Relaxed point defects in BaLiAlAs2 (Fddd)

Each is one defect in a periodic cell, named by the atoms that it adds and removes. Nearby atoms may have rearranged, and its site needn't be the most stable one. Unless it was free, the lattice is the bulk crystal's, which may come from another functional.

One interstitial Al atom (Al17As32Ba16Li16, charge +3), relaxed in r2SCAN:
81
Lattice="-8.3852 8.3896 0 -12.5778 -4.1948 0 4.1926 0 13.414" pbc="T T T"
Li -5.255 -1.105 0.042
Al -15.689 1.034 0.006
Al -5.243 3.198 0.04
Li -13.556 -0.984 0.102
Al -9.406 -1.048 0.073
Al -7.287 1.025 0.127
Al -3.112 1.045 0.133
Li -11.469 1.077 0.074
Li -17.827 3.126 0.1
Al -13.612 3.131 0.069
Li -9.386 3.159 0.068
Li -15.746 5.202 0.085
Li -7.316 5.238 0.069
Al -9.372 7.263 0.092
Al -11.494 -3.135 0.201
As -7.373 -1.001 1.516
As -3.073 -1.047 1.491
As -15.633 2.984 1.518
As -7.206 3.068 1.498
As -3.195 3.128 1.499
As -11.582 3.292 1.492
As -11.425 -1.084 1.552
As -7.417 7.392 1.569
Ba -9.421 1.032 3.424
Ba -13.673 5.229 3.442
Ba -9.423 -3.127 3.491
Ba -5.278 1.032 3.515
Ba -1.015 1.046 3.543
Ba -13.575 1.071 3.46
Ba -5.247 5.242 3.454
Ba -9.438 5.253 3.471
As -3.241 -1.107 5.328
As -15.861 3.121 5.342
As -7.428 3.056 5.27
As -11.488 3.231 5.268
As -3.059 3.212 5.305
As -11.601 -1.127 5.396
As -7.306 -1.007 5.372
As -7.279 7.436 5.382
Li -11.557 1.112 6.707
Al -9.459 3.141 6.702
Li -5.251 3.117 6.734
Li -13.663 3.193 6.739
Al -11.576 5.239 6.737
Li -7.347 5.19 6.697
Al -3.177 5.254 6.709
Li -9.449 -1.055 6.832
Al -5.266 -1.052 6.785
Li -1.082 -1.029 6.787
Al -7.351 1.053 6.756
Li -3.153 1.058 6.808
Al 1.026 1.056 6.846
Al -1.069 3.153 6.788
Al -5.275 7.341 6.824
Li -7.381 -3.145 6.859
As -9.545 5.138 8.14
As -5.339 0.981 8.218
As -13.758 1.053 8.157
As -9.372 1.172 8.179
As -5.169 5.247 8.174
As -13.561 5.319 8.235
As -0.957 1.159 8.332
As -9.598 -3.245 8.393
Ba -11.575 -0.491 9.823
Ba -7.434 6.777 9.828
Ba -7.344 -1.086 10.102
Ba -3.176 -1.008 10.069
Ba -15.764 3.117 10.106
Ba -3.153 3.173 10.094
Ba -7.33 2.942 10.153
Ba -11.533 3.328 10.152
Li 1.284 1.042 10.546
As -13.546 0.997 12.023
As -5.058 0.975 12.043
As -9.474 1.106 12.019
As -9.375 5.15 12.014
As -5.294 5.318 12.013
As -0.914 1.108 12.055
As -13.765 5.302 12.07
As -9.41 -3.207 12.174
Al -7.34 5.242 13.407

As in place of one Li atom (Al16As33Ba16Li15, charge +4), loosely relaxed in r2SCAN:
80
Lattice="-8.3852 8.3896 0 -12.5778 -4.1948 0 4.1926 0 13.414" pbc="T T T"
Li -5.369 -1.143 0
Li -13.494 -0.955 0.014
Al -9.437 -1.047 0.007
Li -11.458 1.134 0.018
Li -17.856 3.084 0.007
Al -13.624 3.147 0.004
Li -9.398 3.205 -0.001
Li -15.789 5.159 0.014
Al -9.296 7.242 0.001
Al -11.51 -3.125 0.201
Al -7.355 1.024 0.174
As -3.078 -0.959 1.363
As -15.662 2.898 1.437
As -3.217 3.053 1.361
As -11.589 3.4 1.439
As -11.442 -1.054 1.502
As -7.422 -1.038 1.487
As -7.253 3.096 1.503
As -7.419 7.383 1.527
Ba -9.419 -3.116 3.442
Ba -9.433 1.01 3.444
Ba -13.519 1.111 3.447
Ba -13.725 5.204 3.449
Ba -5.29 1.049 3.51
Ba -0.994 1.029 3.521
Ba -9.392 5.201 3.485
Ba -5.283 5.295 3.482
As -3.225 -1.143 5.195
As -3.06 3.235 5.187
As -11.584 -1.123 5.308
As -7.278 -0.984 5.288
As -15.796 3.103 5.263
As -7.419 3.072 5.268
As -11.456 3.202 5.261
As -7.249 7.422 5.3
Al -11.521 -3.14 6.746
Li -7.34 -3.138 6.739
Li -9.421 -1.053 6.739
Al -5.238 -1.054 6.695
Al -7.342 1.048 6.72
Li -3.149 1.044 6.66
Al -15.723 1.058 6.66
Li -11.524 1.058 6.717
Al -9.44 3.138 6.716
Li -5.236 3.149 6.675
Al -1.058 3.146 6.689
Al -17.802 3.16 6.725
Li -13.623 3.157 6.703
Al -11.532 5.236 6.685
Li -7.337 5.232 6.71
Li -9.451 7.335 6.69
As -13.717 0.985 8.121
As -5.292 0.986 8.126
As -1.011 1.121 8.149
As -9.516 5.175 8.129
As -5.159 5.296 8.122
As -9.501 -3.221 8.21
As -9.356 1.128 8.167
As -13.539 5.322 8.153
Ba -11.52 -0.963 9.888
Ba -15.679 3.112 9.924
Ba -3.195 3.176 9.912
Ba -7.371 7.254 9.886
Ba -3.163 -1.1 9.97
Ba -7.305 -0.992 9.983
Ba -11.52 3.141 10
Ba -7.353 3.156 9.998
As -13.563 0.943 11.902
As -9.439 1.124 11.948
As -9.421 5.166 11.937
As -5.297 5.356 11.907
As -9.415 -3.203 12.038
As -5.026 0.995 11.99
As -1.035 1.107 12.019
As -13.85 5.294 12.007
Al -11.501 1.026 13.261
Al -7.362 5.267 13.26
As 1.056 1.047 13.357
Al -1.179 3.246 13.399
Li -3.141 5.242 13.405

As in place of one Li atom (Al16As33Ba16Li15, charge -2), loosely relaxed in r2SCAN:
80
Lattice="-8.3852 8.3896 0 -12.5778 -4.1948 0 4.1926 0 13.414" pbc="T T T"
Li -11.58 0.971 0.014
Al -13.612 3.109 0.016
Al -5.379 3.315 0.02
Al -11.484 5.164 0.032
Al -9.443 7.344 0.002
Li -13.74 -1.164 0.052
Al -15.708 1.063 0.122
Li -17.783 3.174 0.054
As -11.408 -1.174 1.432
As -7.365 -0.936 1.399
As -7.338 3.076 1.412
As -11.592 3.12 1.458
As -15.618 3.152 1.487
As -11.377 7.098 1.51
As -7.398 7.407 1.476
As -3.03 3.492 1.829
Ba -5.13 1.091 3.091
Ba -9.413 -3.146 3.346
Ba -9.364 1.03 3.305
Ba -1.01 1.105 3.325
Ba -13.56 5.297 3.291
Ba -9.4 5.226 3.366
Ba -5.226 5.281 3.435
Ba -13.561 1.156 3.481
As -11.562 -1.089 5.243
As -7.242 -0.967 5.21
As -7.391 3.075 5.243
As -3.199 -1.12 5.259
As -15.788 3.075 5.292
As -11.418 3.218 5.278
As -7.233 7.429 5.256
As -3.05 3.218 5.361
Al -11.503 -3.118 6.687
Li -7.341 -3.136 6.682
Al -5.239 -1.056 6.666
Al -13.578 -1.046 6.729
Li -9.413 -1.04 6.711
Li -11.49 1.042 6.743
Al -7.318 1.043 6.672
Li -3.128 1.031 6.717
Al -15.707 1.052 6.749
Li -13.608 3.14 6.708
Al -9.4 3.146 6.715
Li -5.238 3.131 6.713
Al -17.814 3.157 6.728
Al -11.518 5.244 6.698
Li -7.331 5.251 6.704
Li -9.41 7.347 6.694
As -5.33 0.943 8.146
As -0.927 1.112 8.107
As -13.577 5.289 8.093
As -9.503 -3.207 8.161
As -13.666 0.982 8.181
As -9.318 1.124 8.155
As -9.498 5.172 8.157
As -5.185 5.324 8.153
Ba -3.207 3.113 9.922
Ba -3.292 -1.196 10.012
Ba -15.714 3.112 10.045
Ba -7.391 -1.075 10.107
Ba -11.479 3.067 10.07
Ba -7.342 3.115 10.1
Ba -7.38 7.327 10.104
Ba -11.648 -1.2 10.341
As -1.451 0.918 11.54
As -9.203 -3.288 11.926
As -5.266 0.953 11.94
As -5.308 5.292 11.947
As -13.552 1.056 12.008
As -9.555 1.064 12.001
As -9.307 5.117 11.985
As -13.616 5.288 11.96
Al -3.163 1.04 13.294
Al -7.266 -3.194 13.4
Al -5.215 -1.063 13.392
Li -0.935 -0.936 13.367
As 0.373 1.629 13.377
Li -5.272 3.108 13.373
Li -11.457 5.272 13.403
Li -3.194 5.292 13.409

As in place of one Li atom (Al16As33Ba16Li15, charge +1, atomic moments summing to 0.4 μB), relaxed in r2SCAN:
80
Lattice="-8.3852 8.3896 0 -12.5778 -4.1948 0 4.1926 0 13.414" pbc="T T T"
Li -5.296 -1.094 -0.001
Li -13.576 -1.007 0
Li -11.531 1.058 0.011
Li -17.813 3.138 0.006
Al -13.625 3.147 0.016
Li -9.437 3.156 0.004
Li -15.716 5.237 0.012
Al -11.446 -3.158 0.067
Al -7.419 1.059 0.068
As -3.25 3.289 1.417
As -11.43 7.207 1.404
As -11.449 -1.121 1.468
As -7.421 -0.974 1.473
As -15.647 3.065 1.462
As -7.284 3.097 1.48
As -11.603 3.233 1.462
As -7.392 7.392 1.486
Ba -9.429 -3.133 3.377
Ba -9.431 1.034 3.381
Ba -1.028 1.037 3.383
Ba -13.594 1.07 3.375
Ba -5.258 1.053 3.381
Ba -13.65 5.224 3.373
Ba -9.425 5.217 3.399
Ba -5.244 5.278 3.395
As -3.223 -1.131 5.235
As -3.064 3.226 5.23
As -11.595 -1.124 5.279
As -7.266 -0.978 5.272
As -15.795 3.09 5.265
As -7.413 3.07 5.264
As -11.458 3.213 5.265
As -7.261 7.422 5.28
Li -7.34 -3.139 6.725
Li -9.427 -1.05 6.721
Al -5.239 -1.051 6.704
Li -1.059 -1.047 6.704
Al -7.338 1.048 6.715
Li -3.145 1.046 6.691
Al -15.72 1.052 6.687
Li -11.526 1.05 6.711
Al 1.051 1.054 6.73
Al -9.435 3.142 6.713
Li -5.237 3.146 6.692
Al -1.052 3.145 6.7
Al -17.814 3.156 6.717
Li -13.623 3.152 6.708
Al -11.532 5.245 6.703
Li -7.338 5.239 6.709
As -13.703 0.98 8.135
As -5.306 0.978 8.144
As -9.509 5.176 8.143
As -5.162 5.31 8.136
As -9.505 -3.216 8.179
As -9.36 1.122 8.158
As -0.989 1.125 8.156
As -13.55 5.32 8.152
Ba -11.538 -1.023 10.022
Ba -15.692 3.131 10.01
Ba -3.169 3.149 10.01
Ba -7.338 7.309 10.016
Ba -3.172 -1.065 10.067
Ba -7.313 -1.041 10.067
Ba -7.341 3.126 10.057
Ba -11.517 3.163 10.054
As -13.567 0.991 11.928
As -5.293 5.304 11.929
As -9.232 -3.247 11.978
As -5.191 0.984 11.963
As -9.503 1.127 11.962
As -1.236 1.144 11.989
As -9.36 5.163 11.955
As -13.669 5.31 11.97
As 1.052 1.048 13.34
Al -5.239 -1.046 13.405
Al -11.538 1.102 13.359
Al -1.138 3.231 13.408
Al -7.326 5.19 13.354
Li -3.143 5.245 13.404
Al -5.145 7.261 13.404

As in place of one Li atom (Al16As33Ba16Li15, charge +3, atomic moments summing to 0.5 μB), loosely relaxed in r2SCAN:
80
Lattice="-8.3852 8.3896 0 -12.5778 -4.1948 0 4.1926 0 13.414" pbc="T T T"
Li -13.526 -0.982 0.007
Al -9.433 -1.046 0.006
Li -11.483 1.106 0.017
Li -17.84 3.104 0.007
Al -13.625 3.145 0.005
Li -9.41 3.187 0.001
Li -15.763 5.187 0.017
Al -11.493 -3.137 0.143
Al -7.369 1.037 0.129
As -3.059 -1.033 1.392
As -15.656 2.951 1.444
As -3.236 3.13 1.396
As -11.594 3.345 1.444
As -11.447 -1.083 1.487
As -7.418 -1.011 1.481
As -7.263 3.095 1.492
As -7.409 7.389 1.508
Ba -9.424 -3.115 3.425
Ba -9.427 1.015 3.426
Ba -13.541 1.091 3.437
Ba -13.706 5.218 3.44
Ba -0.993 1.04 3.499
Ba -5.294 1.051 3.491
Ba -9.394 5.207 3.467
Ba -5.276 5.279 3.464
As -3.224 -1.139 5.213
As -3.063 3.232 5.207
As -11.587 -1.122 5.295
As -7.274 -0.982 5.283
As -15.794 3.097 5.265
As -7.419 3.071 5.268
As -11.457 3.207 5.263
As -7.253 7.419 5.29
Al -11.523 -3.14 6.736
Li -7.339 -3.138 6.733
Li -9.423 -1.051 6.732
Al -5.239 -1.052 6.701
Li -1.063 -1.052 6.697
Al -7.341 1.048 6.719
Li -3.148 1.045 6.674
Al -15.72 1.056 6.672
Li -11.525 1.056 6.713
Al -9.439 3.14 6.717
Li -5.238 3.149 6.684
Al -1.055 3.146 6.692
Al -17.806 3.158 6.719
Li -13.623 3.155 6.707
Al -11.532 5.24 6.694
Li -7.337 5.234 6.709
As -13.711 0.983 8.129
As -5.299 0.983 8.134
As -9.514 5.175 8.137
As -5.16 5.304 8.127
As -9.503 -3.22 8.195
As -9.359 1.127 8.163
As -1 1.122 8.151
As -13.543 5.32 8.155
Ba -11.527 -0.976 9.903
Ba -15.686 3.112 9.943
Ba -3.186 3.167 9.935
Ba -7.362 7.267 9.905
Ba -3.168 -1.088 9.998
Ba -7.308 -0.994 10.002
Ba -11.509 3.149 10.012
Ba -7.355 3.136 10.01
As -13.562 0.963 11.913
As -9.398 5.167 11.948
As -5.298 5.335 11.916
As -9.343 -3.227 11.997
As -5.085 0.989 11.983
As -9.462 1.121 11.956
As -1.119 1.125 11.986
As -13.781 5.301 11.994
Al -11.515 1.044 13.298
Al -7.348 5.247 13.296
Li -1.147 -1.119 13.413
As 1.05 1.048 13.355
Al -1.167 3.237 13.397
Li -3.141 5.243 13.406
Al -5.117 7.252 13.405

As in place of one Li atom (Al16As33Ba16Li15, charge -1, atomic moments summing to 0.5 μB), loosely relaxed in r2SCAN:
80
Lattice="-8.3852 8.3896 0 -12.5778 -4.1948 0 4.1926 0 13.414" pbc="T T T"
Li -13.72 -1.152 0.038
Li -11.567 0.986 0.013
Al -13.609 3.127 0.014
Li -17.786 3.157 0.036
Al -11.484 5.176 0.005
Li -7.371 5.267 0
Al -15.712 1.102 0.062
As -3.816 1.439 0.056
Al -5.34 3.26 0.075
As -11.425 -1.168 1.432
As -7.382 -0.943 1.41
As -7.328 3.068 1.442
As -15.62 3.132 1.483
As -11.59 3.151 1.454
As -11.378 7.119 1.481
As -7.388 7.402 1.469
As -3.139 3.481 1.72
Ba -5.152 1.074 3.193
Ba -9.407 -3.137 3.343
Ba -9.392 1.026 3.339
Ba -1.006 1.075 3.341
Ba -13.573 5.288 3.309
Ba -13.566 1.13 3.439
Ba -9.413 5.225 3.361
Ba -5.258 5.285 3.441
As -7.244 -0.969 5.226
As -7.401 3.076 5.249
As -11.568 -1.1 5.251
As -3.198 -1.12 5.252
As -15.783 3.087 5.278
As -11.429 3.215 5.273
As -3.039 3.23 5.302
As -7.243 7.43 5.263
Al -11.509 -3.122 6.703
Li -7.335 -3.133 6.695
Al -13.586 -1.044 6.72
Li -9.415 -1.043 6.716
Al -5.233 -1.048 6.674
Li -1.032 -1.041 6.7
Li -11.497 1.039 6.737
Al -7.32 1.047 6.684
Li -3.127 1.043 6.699
Al -15.702 1.058 6.719
Li -13.608 3.149 6.709
Al -9.409 3.142 6.716
Li -5.231 3.135 6.69
Al -17.809 3.162 6.719
Al -11.517 5.247 6.696
Li -7.334 5.247 6.704
As -5.315 0.96 8.142
As -0.946 1.119 8.122
As -13.558 5.306 8.115
As -5.172 5.32 8.137
As -9.503 -3.211 8.164
As -13.675 0.984 8.168
As -9.327 1.121 8.159
As -9.5 5.171 8.155
Ba -3.228 -1.128 10.017
Ba -15.703 3.137 10.045
Ba -3.205 3.152 9.953
Ba -7.378 -1.084 10.094
Ba -11.492 3.083 10.056
Ba -7.34 3.104 10.086
Ba -7.346 7.318 10.07
Ba -11.585 -1.206 10.288
As -1.427 1.041 11.654
As -9.189 -3.282 11.916
As -5.248 0.955 11.935
As -5.296 5.294 11.939
As -13.549 0.992 12.009
As -9.539 1.081 11.993
As -9.315 5.138 11.97
As -13.607 5.291 11.954
Al -7.261 -3.19 13.396
Al -5.225 -1.067 13.389
Li -1.001 -1 13.383
Al -3.206 1.052 13.356
Li -5.266 3.12 13.377
Li -11.47 5.262 13.405
Al -5.222 7.343 13.4

As in place of one Ba atom (Al16As33Ba15Li16, charge +1), loosely relaxed in r2SCAN:
80
Lattice="-8.3852 8.3896 0 -12.5778 -4.1948 0 4.1926 0 13.414" pbc="T T T"
Al -11.506 -3.311 0.034
Al -7.327 1.008 0.015
Li -17.806 3.099 0.023
Li -9.442 3.098 0
Li -15.718 5.183 0.022
Li -13.659 -1.157 0.073
Al -9.378 -1.177 0.094
Li -11.502 1.049 0.085
As -3.115 -1.18 1.363
As -15.614 3.003 1.39
As -7.265 3.061 1.413
As -3.25 3.183 1.437
As -7.48 7.273 1.414
As -7.364 -0.995 1.45
As -11.621 3.2 1.46
As -11.423 -1.366 1.691
Ba -1.241 0.946 3.227
Ba -9.545 5.172 3.245
Ba -5.218 5.459 3.247
Ba -5.263 1.098 3.341
Ba -13.932 5.282 3.329
Ba -9.295 0.932 3.411
Ba -13.635 1.133 3.366
As -10.438 -2.563 3.78
As -7.173 7.807 5.055
As -3.235 -1.112 5.199
As -15.714 3.105 5.24
As -7.368 3.11 5.226
As -3.075 3.213 5.207
As -11.538 -1.037 5.327
As -7.195 -0.899 5.341
As -11.427 3.224 5.25
Li -1.081 -0.95 6.597
Al -15.689 1.082 6.638
Al -17.712 3.293 6.614
Li -7.292 5.247 6.614
Li -7.269 -3.099 6.701
Al -5.186 -1.005 6.748
Li -3.165 1.043 6.673
Al -7.263 1.118 6.744
Li -11.447 1.158 6.733
Al -1.164 3.069 6.694
Li -13.582 3.161 6.71
Al -9.39 3.188 6.665
Li -5.206 3.19 6.686
Al -11.501 5.267 6.653
Li -9.323 -1.028 6.761
Al -11.49 -3.057 6.866
As -9.421 5.269 8.039
As -5.172 5.434 8.022
As -13.648 0.898 8.079
As -9.456 -3.185 8.205
As -5.244 1.035 8.21
As -0.972 1.107 8.166
As -9.325 1.181 8.158
As -13.48 5.327 8.169
Ba -7.301 3.129 10.049
Ba -3.145 -1.066 10.096
Ba -11.509 -1.047 10.119
Ba -7.298 -1.044 10.092
Ba -11.469 3.137 10.064
Ba -3.137 3.144 10.087
Ba -15.691 3.15 10.063
Ba -7.323 7.288 10.069
As -13.52 0.955 11.927
As -1.145 1.106 11.919
As -9.375 5.096 11.917
As -5.336 5.242 11.889
As -9.318 -3.25 11.994
As -9.409 0.988 12.018
As -13.706 5.265 11.994
As -5.22 0.855 12.068
Li -3.159 5.188 13.341
Li -1.068 -1.088 13.356
Al -11.495 0.993 13.394
Li 1.021 1.004 13.373
Al -9.416 3.075 13.392
Al -1.059 3.124 13.383
Al -7.361 5.181 13.366
Al -5.264 7.255 13.364

As in place of one Ba atom (Al16As33Ba15Li16, charge -1), loosely relaxed in r2SCAN:
80
Lattice="-8.3852 8.3896 0 -12.5778 -4.1948 0 4.1926 0 13.414" pbc="T T T"
Al -11.535 -3.211 -0.001
Li -13.684 -1.113 0.021
Al -9.367 -1.053 0.004
Li -11.469 1.107 0.034
Li -9.424 3.143 0.018
Li -17.811 3.155 0.008
Li -15.724 5.23 0.01
Al -11.543 5.225 0.005
As -11.478 -1.102 1.45
As -3.086 -1.135 1.419
As -7.359 -0.943 1.393
As -15.614 3.042 1.384
As -7.24 3.091 1.426
As -7.462 7.364 1.382
As -11.615 3.228 1.477
As -3.23 3.231 1.452
Ba -9.516 5.177 3.344
Ba -13.953 5.274 3.344
Ba -5.275 5.578 3.286
As -10.525 -2.215 3.396
Ba -9.306 0.888 3.397
Ba -0.962 0.908 3.377
Ba -13.649 1.092 3.36
Ba -5.185 1.132 3.352
As -3.088 3.194 5.214
As -3.21 -1.162 5.251
As -11.549 -1.076 5.301
As -7.179 -0.936 5.32
As -15.738 3.042 5.292
As -7.383 3.087 5.267
As -11.438 3.198 5.266
As -7.281 7.358 5.343
Li -9.348 -1.078 6.702
Al -5.191 -1.039 6.739
Al -15.683 1.024 6.686
Li -3.142 1.014 6.682
Al 1.081 0.988 6.721
Li -11.456 1.092 6.701
Al -7.269 1.075 6.724
Al -17.786 3.14 6.672
Li -13.592 3.118 6.725
Al -9.409 3.135 6.7
Al -1.133 3.055 6.662
Li -5.212 3.159 6.7
Li -15.701 5.239 6.683
Al -11.524 5.217 6.702
Li -9.435 7.29 6.729
Li -7.324 5.222 6.755
As -13.625 0.875 8.097
As -0.961 1.099 8.14
As -9.483 -3.233 8.155
As -5.253 0.996 8.197
As -9.322 1.11 8.155
As -9.516 5.138 8.183
As -13.528 5.298 8.18
As -5.103 5.311 8.156
Ba -7.328 -1.051 10.034
Ba -15.711 3.15 10.05
Ba -7.32 7.3 10.018
Ba -11.522 -1.075 10.051
Ba -3.14 -1.068 10.075
Ba -11.476 3.118 10.077
Ba -7.314 3.137 10.053
Ba -3.143 3.141 10.056
As -9.346 -3.227 11.946
As -13.517 0.981 11.928
As -1.094 1.142 11.921
As -9.352 5.137 11.943
As -5.344 5.282 11.925
As -9.426 1.048 11.984
As -5.162 0.967 11.979
As -13.711 5.33 11.974
Li -1.034 -1.046 13.363
Al -11.492 1.025 13.395
Li 1.049 1.035 13.409
Al -3.104 1.067 13.397
Al -9.402 3.112 13.399
Al -1.034 3.161 13.397
Li -3.151 5.231 13.352
Al -5.266 7.303 13.373

As in place of one Ba atom (Al16As33Ba15Li16, charge -3), loosely relaxed in r2SCAN:
80
Lattice="-8.3852 8.3896 0 -12.5778 -4.1948 0 4.1926 0 13.414" pbc="T T T"
Al -11.539 -3.147 0.028
Al -9.437 -1.051 0.033
Al -7.321 1.076 0
Li -3.136 1.062 0.009
Li -9.452 3.136 -0.001
Li -17.831 3.174 0.012
Al -5.239 3.181 0.022
Li -15.746 5.252 -0.001
As -7.485 7.349 1.322
As -11.487 -1.081 1.39
As -3.09 -1.13 1.416
As -7.372 -0.944 1.393
As -15.623 3.07 1.378
As -7.275 3.092 1.437
As -11.638 3.223 1.424
As -3.219 3.246 1.462
Ba -9.543 5.152 3.294
Ba -13.955 5.266 3.337
Ba -5.293 5.603 3.34
Ba -9.427 0.665 3.441
Ba -13.641 1.025 3.378
Ba -0.661 1.02 3.376
Ba -5.16 1.159 3.383
As -18.508 4.461 4.342
As -3.262 -1.139 5.239
As -7.405 3.021 5.238
As -7.22 -0.97 5.314
As -15.518 2.999 5.326
As -11.45 3.18 5.295
As -3.043 3.218 5.287
As -7.605 7.156 5.301
As -11.684 -0.949 5.389
Al -11.412 -3.136 6.516
Al -17.72 3.302 6.459
Li -9.423 -1.066 6.709
Al -5.217 -1.036 6.734
Al -15.636 1.05 6.738
Al -7.3 1.051 6.722
Li -3.123 1.067 6.706
Al -9.414 3.121 6.688
Li -5.207 3.171 6.693
Li -7.289 5.136 6.719
Li -15.68 5.239 6.7
Al -11.534 5.234 6.677
Al -13.638 -1.006 6.792
Li -1.188 -0.989 6.768
Li -11.556 1.09 6.844
Li -13.533 3.106 6.838
As -5.144 5.413 8.035
As -0.924 1.122 8.139
As -9.5 5.167 8.131
As -9.505 -3.238 8.162
As -5.284 0.997 8.189
As -9.321 1.126 8.177
As -13.513 5.336 8.2
As -13.708 0.975 8.342
Ba -7.312 7.328 9.907
Ba -11.536 -1.081 10.042
Ba -15.774 3.172 10.036
Ba -7.335 -1.059 10.07
Ba -3.138 -1.023 10.086
Ba -7.342 3.147 10.066
Ba -11.542 3.156 10.078
Ba -3.156 3.166 10.067
As -9.508 1.112 11.91
As -9.375 5.174 11.924
As -5.373 5.285 11.882
As -9.374 -3.203 11.951
As -13.54 0.987 11.976
As -5.16 0.978 11.964
As -1.109 1.167 11.95
As -13.716 5.336 11.959
Li -3.18 5.225 13.344
Al -5.285 7.32 13.341
Li -9.442 -1.038 13.401
Li -1.038 -1.023 13.372
Al -11.515 1.047 13.411
Li -7.35 1.051 13.39
Al -9.438 3.133 13.373
Al -7.373 5.246 13.393

As in place of one Ba atom (Al16As33Ba15Li16, charge -2, atomic moments summing to 0.5 μB), loosely relaxed in r2SCAN:
80
Lattice="-8.3852 8.3896 0 -12.5778 -4.1948 0 4.1926 0 13.414" pbc="T T T"
Al -11.532 -3.145 0.035
Al -9.436 -1.048 0.028
Li -3.138 1.062 0.017
Li -9.452 3.133 0.004
Li -17.825 3.178 0.004
Al -5.238 3.178 0.005
As -11.489 -1.076 1.395
As -3.099 -1.13 1.428
As -7.376 -0.944 1.39
As -15.617 3.062 1.373
As -7.267 3.096 1.431
As -11.642 3.219 1.431
As -3.219 3.255 1.448
As -7.472 7.352 1.351
Ba -5.265 5.586 3.247
Ba -0.697 1.037 3.33
Ba -9.556 5.13 3.287
Ba -13.946 5.274 3.319
Ba -9.418 0.666 3.437
Ba -13.642 1.044 3.353
Ba -5.174 1.153 3.364
As -18.26 4.578 4.378
As -3.225 -1.138 5.224
As -7.413 3.041 5.226
As -7.2 -0.964 5.311
As -15.684 3.019 5.306
As -11.472 3.176 5.271
As -3.061 3.213 5.259
As -7.402 7.302 5.315
As -11.668 -1.057 5.362
Al -11.459 -3.126 6.682
Li -7.345 -3.138 6.697
Li -9.412 -1.101 6.696
Al -5.198 -1.034 6.726
Al -7.302 1.058 6.714
Li -3.13 1.058 6.688
Al -9.426 3.12 6.669
Al -17.763 3.25 6.668
Li -5.224 3.158 6.682
Al -11.533 5.232 6.662
Li -7.286 5.159 6.71
Al -3.12 5.22 6.72
Li -1.144 -0.998 6.751
Li -11.549 1.057 6.785
Li -13.586 3.128 6.779
Al -1.082 3.162 6.76
As -9.335 1.118 8.146
As -9.487 5.177 8.099
As -5.159 5.358 8.115
As -5.284 0.998 8.178
As -0.962 1.118 8.164
As -13.523 5.326 8.172
As -9.513 -3.227 8.254
As -13.723 0.978 8.252
Ba -11.528 3.154 10.037
Ba -7.34 7.334 10.029
Ba -11.548 -1.062 10.065
Ba -7.333 -1.049 10.083
Ba -3.158 -1.03 10.089
Ba -7.341 3.147 10.052
Ba -3.156 3.148 10.076
Ba -15.752 3.159 10.088
As -9.502 1.115 11.894
As -9.376 5.171 11.923
As -5.367 5.287 11.913
As -9.369 -3.211 11.98
As -13.542 0.992 11.957
As -5.161 0.979 11.962
As -1.105 1.16 11.951
As -13.717 5.334 11.96
Li -9.439 -1.032 13.393
Li -1.044 -1.027 13.376
Al -11.506 1.05 13.386
Li -7.347 1.054 13.385
Al -3.129 1.075 13.409
Al -9.433 3.13 13.363
Al -7.375 5.242 13.403
Li -3.177 5.227 13.35
Li -11.555 5.251 13.411
Al -5.284 7.318 13.371

As in place of one Al atom (Al15As33Ba16Li16, charge +2), relaxed in r2SCAN:
80
Lattice="-8.3852 8.3896 0 -12.5778 -4.1948 0 4.1926 0 13.414" pbc="T T T"
As -11.526 -3.149 0.004
Li -13.648 -1.028 0
Al -15.718 1.047 0.006
Li -3.138 1.044 0.021
Al -7.301 1.086 -0.001
Li -17.788 3.13 0.006
Al -13.64 3.126 -0.001
Li -9.431 3.146 0.013
Li -15.722 5.248 0.041
Al -11.558 5.207 0.001
As -11.422 -1.195 1.435
As -7.244 3.12 1.437
As -3.202 3.211 1.446
As -7.448 7.484 1.434
As -3.079 -1.148 1.451
As -7.395 -0.94 1.464
As -15.66 3.075 1.457
As -11.614 3.178 1.451
Ba -5.241 1.046 3.366
Ba -13.665 1.095 3.403
Ba -9.384 1.078 3.422
Ba -1.098 1.053 3.449
Ba -13.625 5.25 3.368
Ba -9.482 5.215 3.42
Ba -5.177 5.206 3.392
Ba -9.366 -3.145 3.457
As -11.597 -1.111 5.236
As -7.411 3.067 5.248
As -7.253 7.406 5.234
As -3.23 -1.124 5.266
As -7.26 -0.993 5.288
As -15.784 3.086 5.294
As -11.459 3.225 5.272
As -3.073 3.223 5.254
Al -11.53 -3.144 6.685
Al -13.626 -1.04 6.692
Li -9.442 -1.045 6.717
Al -5.238 -1.048 6.723
Li -11.527 1.049 6.701
Al -7.335 1.052 6.704
Li -3.154 1.059 6.693
Al -9.428 3.146 6.708
Li -5.243 3.146 6.698
Li -13.614 3.152 6.731
Al -11.528 5.249 6.718
Li -7.332 5.233 6.683
Al -3.144 5.238 6.71
Li -9.429 7.337 6.677
Al -5.246 7.329 6.712
Li -7.33 -3.148 6.755
As -13.695 0.968 8.149
As -5.313 0.992 8.149
As -9.362 1.126 8.147
As -0.973 1.121 8.121
As -9.494 5.178 8.141
As -5.176 5.302 8.145
As -9.537 -3.229 8.178
As -13.527 5.328 8.209
Ba -11.578 -1.02 10.016
Ba -7.342 -1.012 9.968
Ba -3.084 -0.956 9.95
Ba -15.711 3.108 9.957
Ba -11.485 3.12 10.023
Ba -7.398 7.241 9.955
Ba -7.343 3.13 10.058
Ba -3.154 3.169 10.054
As -5.131 0.99 11.948
As -5.343 5.299 11.947
As -9.274 -3.254 11.954
As -5.381 -3.037 11.977
As -13.543 1.004 11.958
As -9.503 1.1 11.966
As -1.088 1.14 11.952
As -9.391 5.152 11.964
Al -5.153 -0.969 13.404
Li -1.047 -1.047 13.391
Li -7.33 1.037 13.372
Al -1.027 3.17 13.401
Li -3.142 5.256 13.364
Al -5.321 7.264 13.392
